Relaxed structures: Hf3Sr on amorphous HfO2

The learned potential PET-MAD made the oxide and the electrode by melting and quenching. DFT then relaxed the atoms toward forces of 0.1 eV/Å.

A periodic stack of oxide and electrode (Hf71O84Sr10), relaxed in r2SCAN:
165
Lattice="10.5 0 0 0 10.5 0 0 0 24.7966" pbc="T T T"
O 6.554 5.048 0.118
Hf 2.98 2.206 0.281
Hf 2.901 7.912 0.287
O 7.098 1.259 0.442
O 4.266 3.915 0.391
O 8.666 3.69 0.818
Hf 6.514 3.124 1.025
O 9.996 5.89 1.015
Hf 5.592 10.477 0.993
O 1.275 8.694 1.143
O 4.386 6.746 1.157
O 2.012 6.077 1.292
Hf 6.353 6.68 1.391
O 6.827 8.754 1.393
O 3.966 9.298 1.435
O 1.998 0.953 1.508
Hf 0.203 3.969 1.631
O 9.406 8.551 1.588
O 4.889 1.846 1.814
Hf 0.106 10.44 1.776
O 2.242 3.422 2.162
Hf 3.588 5.032 2.174
O 10.288 2.11 2.389
Hf 0.409 7.187 2.352
O 5.742 4.844 2.469
O 7.768 6.522 2.814
O 8.765 0.064 2.885
O 7.147 2.693 2.977
O 5.889 10.348 3.094
Hf 7.874 8.728 3.226
O 0.44 5.248 3.374
Hf 2.126 1.739 3.487
Hf 4.068 9.035 3.46
O 2.306 7.837 3.559
O 0.97 10.431 3.636
O 5.668 7.827 3.773
Hf 5.513 1.748 3.921
Hf 8.902 1.764 4.037
Hf 7.175 4.822 3.998
O 3.766 2.862 4.133
O 3.561 5.491 4.096
O 9.8 8.018 4.062
O 3.644 0.401 4.211
O 8.858 3.805 4.539
O 0.802 2.521 4.772
O 7.129 1.281 5.17
O 5.921 3.796 5.201
Hf 0.326 4.378 5.179
O 7.619 8.82 5.229
Hf 2.683 6.854 5.381
Hf 0.375 9.505 5.36
O 9.512 0.57 5.523
O 7.262 6.137 5.519
O 3.891 8.57 5.537
Hf 4.015 4.05 5.856
O 0.878 7.519 6.043
Hf 5.859 7.753 5.953
O 2.063 4.909 6.067
Hf 8.977 7.238 6.207
O 1.847 10.256 6.383
Hf 3.842 0.093 6.496
O 4.443 6.246 6.494
O 3.986 2.063 6.644
O 9.723 5.333 6.557
Hf 7.838 10.442 6.66
O 5.737 9.823 6.777
O 9.498 9.14 7.03
Sr 7.515 4.042 7.495
O 7.247 7.763 7.512
Hf 0.075 5.853 8.459
Sr 0.983 9.897 8.678
Hf 8.672 7.964 9.048
Sr 3.77 6.209 9.135
Sr 3.632 2.327 9.198
Sr 5.641 9.525 9.456
Hf 10.404 3.065 9.756
Hf 8.267 1.154 10.054
Hf 8.802 5.421 10.646
Hf 0.6 7.273 11.167
Hf 0.259 0.816 11.801
Hf 8.661 9.085 11.9
Hf 2.613 9.259 11.87
Sr 5.702 3.917 12.05
Hf 1.312 4.316 12.102
Hf 6.448 0.692 12.239
Hf 6.48 7.128 12.151
Hf 8.958 3.113 12.391
Hf 3.327 1.45 12.715
Hf 3.327 6.52 12.811
Hf 9.222 6.358 13.446
Hf 4.723 9.188 13.687
Hf 0.322 9.019 13.998
Hf 8.73 0.772 14.145
Hf 0.676 2.464 14.257
Hf 3.392 3.766 14.548
Hf 7.596 8.626 14.623
Hf 5.444 6.63 14.824
Hf 5.458 1.436 14.911
Hf 1.045 5.282 15.077
Hf 2.532 0.426 15.463
Hf 2.693 7.847 15.533
Sr 8.003 4.158 16.054
Hf 10.15 7.303 16.411
Hf 5.147 9.238 16.686
Hf 1.014 3.012 17.427
Sr 9 10.487 17.383
O 2.372 1.462 17.513
Hf 4.347 1.82 17.699
Sr 4.019 5.54 17.667
O 6.863 5.2 17.978
O 9.297 8.048 18.112
O 9.903 2.316 18.407
O 6.082 8.454 18.438
Hf 7.558 7.13 18.494
O 4.668 0.082 18.617
O 2.044 4.11 18.894
Sr 2.084 9.823 18.934
O 4.696 3.441 18.951
O 7.439 0.655 19.456
Hf 1.228 6.047 19.469
Hf 6.438 4.293 19.728
O 10.128 10.392 19.696
O 9.772 5.737 19.928
Hf 6.003 9.866 19.953
Hf 9.073 1.577 20.111
O 6.743 6.188 20.252
O 0.965 7.845 20.313
O 8.063 3.39 20.391
O 3.21 6.194 20.356
O 7.908 8.432 20.367
Hf 3.204 3.662 20.643
O 2.931 1.766 20.889
Hf 9.887 8.829 20.904
O 3.304 9.389 20.917
O 5.164 4.099 21.31
O 1.304 4.676 21.321
O 5.564 8.405 21.35
Hf 9.552 4.479 21.384
O 5.433 0.631 21.616
O 10.261 2.526 21.609
Hf 3.726 7.618 21.792
Hf 7.094 7.236 21.963
O 0.537 9.967 22.142
O 8.47 0.836 22.206
Hf 3.468 0.335 22.313
O 7.899 5.328 22.421
O 8.879 8.258 22.729
O 3.265 3.797 22.841
O 5.28 6.487 22.836
Hf 0.041 1.042 23.025
Hf 6.709 1.091 23.092
O 10.192 5.125 23.212
Hf 5.171 4.534 23.296
Hf 1.669 4.919 23.311
O 2.548 6.669 23.376
O 1.998 1.281 23.505
O 3.449 8.999 23.451
O 6.465 3.019 23.573
O 6.626 9.716 23.901
O 4.491 1.004 24.152
Hf 8.6 5.32 24.424
O 7.67 7.1 24.58
Hf 8.379 9.003 24.57
O 9.766 0.139 24.683
O 1.178 3.468 24.704

A periodic stack of oxide and electrode (Hf71O84Sr10), relaxed in r2SCAN:
165
Lattice="10.5 0 0 0 10.5 0 0 0 24.5045" pbc="T T T"
O 4.966 3.4 0.042
O 9.287 7.301 0.096
O 7.039 8.98 0.127
Hf 0.935 0.074 0.245
Hf 0.568 3.842 0.207
O 6.535 5.247 0.476
Hf 4.391 5.381 0.672
O 2.93 7.019 0.745
Hf 0.812 7.129 0.747
Hf 7.235 7.092 0.784
O 9.642 9.883 0.882
Hf 3.507 2.473 1.142
O 4.995 0.941 1.201
Hf 7.665 3.595 1.165
O 2.19 9.668 1.722
O 1.63 3.006 1.791
O 0.254 5.418 1.757
O 9.485 2.965 1.913
O 5.387 7.031 1.904
Hf 3.942 8.574 1.887
O 7.229 1.805 2.003
O 4.052 4.28 2.256
Hf 8.972 0.658 2.433
O 8.074 6.8 2.534
O 0.56 0.846 2.585
O 0.445 7.843 2.614
O 7.214 4.406 3.02
O 7.33 10.064 2.971
O 3.808 1.909 3.131
Hf 5.718 0.984 3.197
O 4.691 9.733 3.292
Hf 0.451 2.914 3.439
Hf 9.893 6.357 3.538
Hf 1.161 9.592 3.507
O 2.985 7.914 3.709
O 9.681 9.746 4.041
Hf 6.626 6.253 4.074
O 9.056 1.814 4.244
Hf 3.993 3.635 4.208
O 9.76 4.432 4.296
O 2.138 4.426 4.404
O 5.929 2.645 4.54
O 4.641 5.563 4.68
Hf 7.878 3.444 4.782
O 8.482 7.292 4.843
Hf 7.708 9.218 4.763
O 2.498 10.2 4.93
Hf 2.735 6.459 5.032
O 5.99 7.991 5.012
O 0.728 6.724 5.07
O 6.016 0.141 5.223
O 0.875 2.03 5.248
Hf 4.305 9.294 5.324
O 7.137 5.113 5.606
O 3.751 2.524 5.93
Hf 9.692 1.092 6.358
Hf 2.308 1.13 6.497
O 7.632 2.201 6.496
Sr 0.674 4.389 6.49
O 3.45 7.745 6.457
O 8.362 9.863 6.495
Hf 5.552 1.772 6.662
Sr 10.005 7.957 6.813
O 0.624 10.177 6.775
O 4.307 0.085 7.054
Sr 5.407 5.507 7.378
Hf 8.19 3.16 8.334
Sr 6.797 9.196 8.386
Hf 2.642 7.546 8.706
Hf 1.036 10.273 8.874
Hf 0.369 2.488 8.978
Hf 3.823 0.793 9.197
Hf 0.178 5.374 9.916
Hf 2.968 4.112 10.019
Hf 5.889 3.059 10.054
Hf 8.894 0.691 10.227
Hf 10.344 8.102 10.268
Hf 7.592 5.813 10.6
Hf 5.006 7.173 10.623
Hf 3.018 9.415 11.191
Hf 6.09 0.297 11.437
Hf 9.039 3.37 11.366
Hf 1.07 1.284 11.572
Hf 2.27 6.625 11.55
Hf 3.934 1.999 12.053
Hf 7.799 8.65 12.109
Hf 4.523 4.862 12.505
Hf 1.411 4.011 12.646
Hf 9.804 6.457 12.712
Hf 0.452 9.266 12.916
Hf 6.709 2.91 13.154
Hf 9.01 0.923 13.317
Hf 4.946 8.431 13.327
Hf 6.894 6.173 13.644
Hf 6.428 0.164 14.374
Hf 8.891 8.779 14.96
Sr 2.608 0.566 15.146
Sr 2.358 6.826 15.085
Sr 4.682 3.663 16.134
Sr 8.975 4.993 16.127
O 9.429 9.217 16.895
Sr 9.471 1.4 17.103
O 1.321 0.26 17.303
O 1.593 7.459 17.257
Sr 6.246 8.438 17.258
O 3.814 1.842 17.792
O 3.254 5.173 17.855
Hf 0.572 9.003 17.997
O 9.758 5.779 18.246
Hf 1.383 5.824 18.387
O 0.805 2.683 18.619
O 5.92 3.741 18.657
O 7.612 1.342 18.763
Hf 2.186 1.236 18.852
Hf 4.872 5.611 18.883
Hf 5.51 1.624 19.007
O 4.568 7.646 18.952
O 7.911 8.326 19.227
O 5.833 10.063 19.32
O 2.181 9.523 19.481
O 0.46 7.528 19.59
O 10.064 9.985 19.729
Hf 9.008 6.769 19.771
Hf 8.033 10.19 19.892
O 6.906 5.927 19.959
Hf 4.171 9.213 20.146
O 3.874 0.927 20.2
Hf 7.504 3.761 20.155
O 1.5 4.893 20.276
Hf 0.194 3.282 20.473
O 1.416 1.586 20.827
O 6.189 2.294 20.796
O 4.29 5.462 20.753
O 9.191 5.088 21.022
O 8.907 2.417 21.174
Hf 0.888 8.851 21.218
O 4.952 8.246 21.742
Hf 5.87 6.367 21.768
O 2.145 7.187 21.771
O 9.657 7.758 21.798
O 7.851 10.206 21.85
O 2.773 9.719 21.961
Hf 2.942 1.337 22.121
O 3.648 3.257 22.052
O 6.748 4.505 22.105
Hf 2.421 5.031 22.154
O 0.89 3.641 22.476
Hf 5.594 2.957 22.65
O 4.94 0.964 22.766
O 10.375 10.287 22.756
Hf 9.236 5.871 22.915
Hf 8.941 1.434 22.953
O 7.426 6.977 23.006
O 4.328 6.163 23.207
Hf 3.343 8.099 23.205
Hf 8.751 9.075 23.443
O 0.684 5.844 23.594
O 7.201 2.146 23.816
O 1.386 8.674 23.929
O 2.504 1.314 24.149
Hf 6.084 0.22 24.226
O 9.013 4.321 24.184
O 10.373 1.871 24.284
O 2.625 4.359 24.381
O 4.48 9.163 24.5

A periodic stack of oxide and electrode (Hf71O84Sr10), relaxed in r2SCAN:
165
Lattice="10.5 0 0 0 10.5 0 0 0 25.4034" pbc="T T T"
Hf 3.238 9.284 0.026
Hf 5.819 1.951 0.313
Hf 8.193 4.645 0.338
Hf 5.487 6.921 0.324
Hf 8.452 9.503 0.358
O 1.953 0.613 0.568
O 9.893 8.197 0.914
O 4.438 0.284 0.956
O 6.87 8.486 1.059
O 1.492 5.648 1.303
O 7.07 0.6 1.399
O 6.989 5.835 1.504
O 1.818 8.421 1.474
O 10.45 2.467 1.609
O 4.283 5.536 1.561
O 4.455 8.236 1.687
O 2.563 3.246 1.776
O 4.889 2.443 2.067
O 9.293 4.817 2.112
O 9.369 10.377 2.101
Hf 2.958 1.192 2.287
Hf 5.762 9.746 2.292
Hf 8.59 1.716 2.488
Hf 0.761 4.142 2.507
Hf 2.976 7.009 2.485
Hf 0.166 8.883 2.748
Hf 4.318 4.074 2.988
O 1.484 0.005 3.115
Hf 7.918 5.836 3.359
O 9.173 7.44 3.522
O 4.177 10.456 3.507
O 2.626 5.1 3.625
O 1.412 7.467 3.813
O 7.167 1.832 3.941
O 5.923 5.113 3.897
O 6.678 9.52 4.069
O 9.887 1.977 4.189
O 4.162 7.589 4.231
O 0.205 4.706 4.329
O 2.17 2.238 4.446
O 10.105 9.58 4.717
O 4.619 3.17 4.805
O 8.29 4.351 4.762
Hf 0.968 0.621 5.005
O 7.297 6.921 5.22
Hf 6.593 3.474 5.328
Hf 1.42 6.037 5.254
Hf 4.247 9.493 5.32
Hf 7.226 0.367 5.444
Hf 9.01 8.032 5.492
Hf 5.247 6.433 5.609
Hf 9.863 3.272 5.72
Hf 2.966 3.479 5.97
O 2.498 10.133 5.985
O 3.282 5.584 6.094
O 5.464 0.362 6.174
O 10.459 6.953 6.333
O 7.863 2.229 6.43
O 1.063 4.245 6.546
O 0.244 1.588 6.676
O 5.915 4.777 6.674
O 5.044 8.078 6.686
O 8.172 9.524 6.677
O 3.568 2.693 7.561
Sr 2.363 0.82 8.338
Sr 6.802 8.349 8.425
Sr 8.92 1.142 8.526
Sr 0.406 5.484 8.679
Sr 5.429 3.684 8.858
Sr 3.544 7.652 10.3
Hf 8.204 5.365 10.895
Hf 5.321 0.36 11.331
Hf 0.055 2.447 11.3
Hf 2.938 3.073 11.644
Hf 2.126 0.047 11.815
Hf 6.8 8.053 12.02
Hf 7.302 2.7 12.05
Hf 10.082 7.653 12.107
Hf 0.632 4.929 12.312
Hf 5.332 5.103 12.334
Hf 9.329 0.196 12.454
Hf 2.696 6.955 13.348
Hf 4.45 1.933 13.645
Hf 8.102 5.736 13.602
Hf 4.293 9.371 13.765
Hf 1.456 1.746 14.024
Hf 6.852 0.443 14.09
Hf 9.387 2.965 14.143
Hf 1.264 9.252 14.43
Hf 3.108 4.438 14.5
Hf 8.225 8.363 14.523
Hf 6.485 3.736 14.803
Hf 0.377 6.144 14.908
Hf 5.491 6.797 14.939
Hf 9.544 0.129 15.613
Hf 2.768 7.747 16.337
Hf 7.862 6.003 16.629
Sr 4.032 0.745 16.811
Hf 9.901 7.994 17.041
Hf 6.94 8.795 17.082
Sr 1.056 3.767 17.643
Sr 8.37 2.27 17.774
Sr 5.058 4.559 17.904
O 2.047 1.475 18.239
O 2.798 8.95 18.174
Hf 0.972 10.213 18.367
O 0.223 8.258 18.909
O 7.148 0.796 19.046
O 3.007 4.011 19.223
O 6.295 8.73 19.171
O 4.423 0.365 19.373
O 6.979 3.488 19.481
O 9.934 0.398 19.579
O 8.766 5.811 19.578
Hf 4.265 8.923 19.556
O 9.896 3.106 19.667
Hf 6.901 6.88 19.77
Hf 3.094 2.02 19.917
O 4.686 6.569 19.855
Hf 8.139 10.073 20.246
Hf 5.985 1.85 20.341
Hf 10.347 7.099 20.497
O 1.757 0.342 20.652
Hf 8.435 4.173 20.713
Hf 3.288 5.329 20.65
O 1.504 6.04 20.726
O 8.384 8.057 20.825
Hf 0.119 1.717 21.047
O 6.464 0.008 21.377
O 1.896 2.877 21.486
O 6.913 5.556 21.548
O 3.702 9.018 21.516
O 4.311 1.627 21.691
O 0.444 8.499 21.742
O 8.912 0.766 21.851
O 6.922 2.944 22.03
O 4.146 4.357 22.126
O 9.523 5.856 22.146
O 9.607 3.194 22.201
O 6.21 8.035 22.316
Hf 1.882 9.649 22.354
Hf 7.92 7.234 22.826
Hf 5.317 9.755 22.844
Hf 3.02 2.111 23.124
Hf 5.896 4.576 23.093
O 1.1 0.986 23.161
Hf 8.147 1.879 23.392
Hf 0.077 4.625 23.458
O 3.491 0.082 23.66
O 1.734 5.728 23.963
O 8.52 8.64 23.983
O 6.48 0.742 24.069
O 1.701 8.659 24.2
O 7.109 5.981 24.259
O 1.582 3.276 24.399
O 4.657 5.532 24.439
O 4.904 8.531 24.52
O 4.191 2.916 24.617
O 9.427 3.256 24.592
O 6.837 3.403 24.582
O 9.225 0.719 24.809
O 9.789 5.79 24.878
Hf 0.455 1.688 25.177
Hf 2.997 4.755 25.306
Hf 0.912 7.157 25.316
